Relaxed point defects in MnCoGa2 (P4/mmm)

Each is one defect in a periodic cell, named by the atoms that it adds and removes. Nearby atoms may have rearranged, and its site needn't be the most stable one. Unless it was free, the lattice is the bulk crystal's, which may come from another functional.

One Mn vacancy (Co16Ga32Mn15, net moment 37.4 μB), relaxed in r2SCAN:
63
Lattice="5.6158 5.6158 -6.4936 5.6158 -5.6158 -6.4936 -5.6158 -5.6158 -6.4936" pbc="T T T"
Ga 4.227 -4.227 -17.753
Ga 4.213 -4.213 -14.788
Mn 2.817 -5.616 -12.987
Mn 2.805 -2.805 -12.987
Mn 5.616 -2.817 -12.987
Ga -1.389 -1.389 -11.259
Ga 1.389 -1.389 -11.259
Ga 1.389 1.389 -11.259
Ga -1.423 -7.005 -11.195
Ga 1.423 -7.005 -11.195
Ga -1.423 -4.226 -11.195
Ga 1.423 -4.226 -11.195
Ga 4.213 -4.213 -11.186
Ga 4.226 -1.423 -11.195
Ga 7.005 -1.423 -11.195
Ga 4.226 1.423 -11.195
Ga 7.005 1.423 -11.195
Co 0 -8.442 -9.8
Co 0 -2.79 -9.8
Co 0 0 -9.755
Co 2.79 0 -9.8
Co 8.442 0 -9.8
Co -2.826 -5.616 -9.681
Co 0 -5.616 -9.74
Co 2.826 -5.616 -9.681
Co 2.808 -2.808 -9.74
Co 5.616 -2.826 -9.681
Co 5.616 0 -9.74
Co 5.616 2.826 -9.681
Ga -1.389 -7.039 -8.286
Ga 1.389 -7.039 -8.286
Ga -1.389 -4.192 -8.286
Ga 1.389 -4.192 -8.286
Ga -1.403 -1.403 -8.294
Ga 1.403 -1.403 -8.294
Ga 4.192 -1.389 -8.286
Ga 7.039 -1.389 -8.286
Ga 1.403 1.403 -8.294
Ga 4.192 1.389 -8.286
Ga 7.039 1.389 -8.286
Ga 4.227 -4.227 -8.222
Mn -2.764 -5.616 -6.494
Mn 0 -5.616 -6.494
Mn 2.764 -5.616 -6.494
Mn -2.811 -2.811 -6.494
Mn 0 -2.799 -6.494
Mn 2.811 -2.811 -6.494
Mn 5.616 -2.764 -6.494
Mn 0 0 -6.494
Mn 2.799 0 -6.494
Mn 5.616 0 -6.494
Mn 2.811 2.811 -6.494
Mn 5.616 2.764 -6.494
Ga -1.403 -1.403 -4.693
Ga 1.403 -1.403 -4.693
Ga 1.403 1.403 -4.693
Co -2.808 -2.808 -3.247
Co 2.808 -2.808 -3.247
Co 0 0 -3.233
Co 2.808 2.808 -3.247
Ga -1.389 -1.389 -1.728
Ga 1.389 -1.389 -1.728
Ga 1.389 1.389 -1.728

One Co vacancy (Co15Ga32Mn16, net moment 41.7 μB), relaxed in r2SCAN:
63
Lattice="5.6158 5.6158 -6.4936 5.6158 -5.6158 -6.4936 -5.6158 -5.6158 -6.4936" pbc="T T T"
Ga 4.251 -4.251 -17.63
Co 2.816 -2.816 -16.234
Ga 4.251 -4.251 -14.838
Mn 2.834 -5.616 -13.028
Mn 2.808 -2.808 -12.987
Mn 5.616 -2.834 -13.028
Mn 0 -8.449 -12.947
Mn 0 -2.782 -12.947
Mn 2.782 0 -12.947
Mn 8.449 0 -12.947
Ga -1.418 -7.01 -11.215
Ga 1.418 -7.01 -11.215
Ga -1.418 -4.221 -11.215
Ga 1.418 -4.221 -11.215
Ga 4.207 -4.207 -11.207
Ga 4.221 -1.418 -11.215
Ga 7.01 -1.418 -11.215
Ga 4.221 1.418 -11.215
Ga 7.01 1.418 -11.215
Ga -1.365 -1.365 -11.137
Ga 1.365 -1.365 -11.137
Ga 1.365 1.365 -11.137
Co 0 -8.367 -9.74
Co 0 -5.616 -9.74
Co 2.809 -5.616 -9.74
Co 0 -2.864 -9.74
Co -2.799 -2.799 -9.74
Co 2.799 -2.799 -9.74
Co 5.616 -2.809 -9.74
Co 2.864 0 -9.74
Co 5.616 0 -9.74
Co 8.367 0 -9.74
Co 2.799 2.799 -9.74
Ga -1.418 -7.01 -8.266
Ga 1.418 -7.01 -8.266
Ga -1.418 -4.221 -8.266
Ga 1.418 -4.221 -8.266
Ga 4.207 -4.207 -8.274
Ga -1.365 -1.365 -8.344
Ga 1.365 -1.365 -8.344
Ga 4.221 -1.418 -8.266
Ga 7.01 -1.418 -8.266
Ga 1.365 1.365 -8.344
Ga 4.221 1.418 -8.266
Ga 7.01 1.418 -8.266
Mn 0 -5.616 -6.494
Mn -2.808 -2.808 -6.494
Mn 0 -2.782 -6.534
Mn 2.808 -2.808 -6.494
Mn 0 0 -6.453
Mn 2.782 0 -6.534
Mn 5.616 0 -6.494
Mn 2.808 2.808 -6.494
Ga -1.409 -1.409 -4.713
Ga 1.409 -1.409 -4.713
Ga 1.409 1.409 -4.713
Co 0 -2.807 -3.247
Co 0 0 -3.247
Co 2.807 0 -3.247
Ga -1.409 -1.409 -1.781
Ga 1.409 -1.409 -1.781
Ga 1.409 1.409 -1.781
Mn 0 0 -0.04

One Ga vacancy (Co16Ga31Mn16, net moment 45.2 μB), relaxed in r2SCAN:
63
Lattice="5.6158 5.6158 -6.4936 5.6158 -5.6158 -6.4936 -5.6158 -5.6158 -6.4936" pbc="T T T"
Mn 5.595 -5.605 -19.454
Co 7.011 -4.203 -17.83
Ga 4.34 -4.145 -17.624
Ga 6.952 -4.144 -14.96
Ga 4.244 -4.17 -14.852
Ga 4.205 -7.024 -14.779
Mn 5.625 -5.576 -13.071
Mn 8.384 -2.817 -13.071
Mn 2.797 -8.403 -12.961
Mn -0.002 -5.631 -12.954
Mn 2.808 -5.605 -12.989
Mn 2.833 -2.814 -13.026
Mn 5.62 -2.812 -12.961
Ga -1.383 -7.041 -11.157
Ga -1.434 -4.204 -11.228
Ga 1.414 -4.209 -11.229
Ga 4.219 -4.222 -11.214
Ga -1.423 -1.422 -11.228
Ga 1.41 -1.367 -11.224
Ga 4.211 -1.403 -11.212
Ga 7.031 -1.411 -11.214
Ga 4.175 1.398 -11.224
Ga 7.017 1.394 -11.229
Ga 1.337 -7.148 -11.13
Co -0.002 -5.567 -9.766
Co 2.789 -5.641 -9.775
Co 0.001 -2.813 -9.768
Co 2.805 -2.811 -9.77
Co -0.003 -0.064 -9.751
Co 5.619 0.003 -9.77
Co 8.449 0.019 -9.775
Co -2.803 -5.62 -9.729
Co -2.808 -2.811 -9.73
Co 5.62 -2.812 -9.744
Co 2.795 0.013 -9.748
Ga -1.363 -7.061 -8.353
Ga 1.362 -7.051 -8.359
Ga 4.216 -7.013 -8.285
Ga -1.402 -4.204 -8.277
Ga 1.417 -4.206 -8.286
Ga 4.19 -4.217 -8.292
Ga 1.417 -1.418 -8.294
Ga 4.208 -1.4 -8.293
Ga 7.025 -1.382 -8.292
Ga 4.226 1.391 -8.294
Ga 7.014 1.391 -8.286
Mn -2.811 -5.612 -6.494
Mn 0.006 -5.641 -6.532
Mn 2.797 -5.616 -6.495
Mn 0.015 -2.806 -6.499
Mn 2.823 -2.806 -6.46
Mn 5.615 -2.807 -6.526
Mn 2.797 0.011 -6.533
Mn 5.614 2.793 -6.499
Ga -1.386 -1.385 -4.735
Ga 1.396 -1.373 -4.734
Ga 1.411 1.397 -4.723
Co -2.743 -2.804 -3.257
Co 0.005 -2.808 -3.274
Co 2.759 -2.806 -3.272
Co 0.004 0 -3.236
Ga 1.397 -1.406 -1.784
Ga 1.405 1.403 -1.775
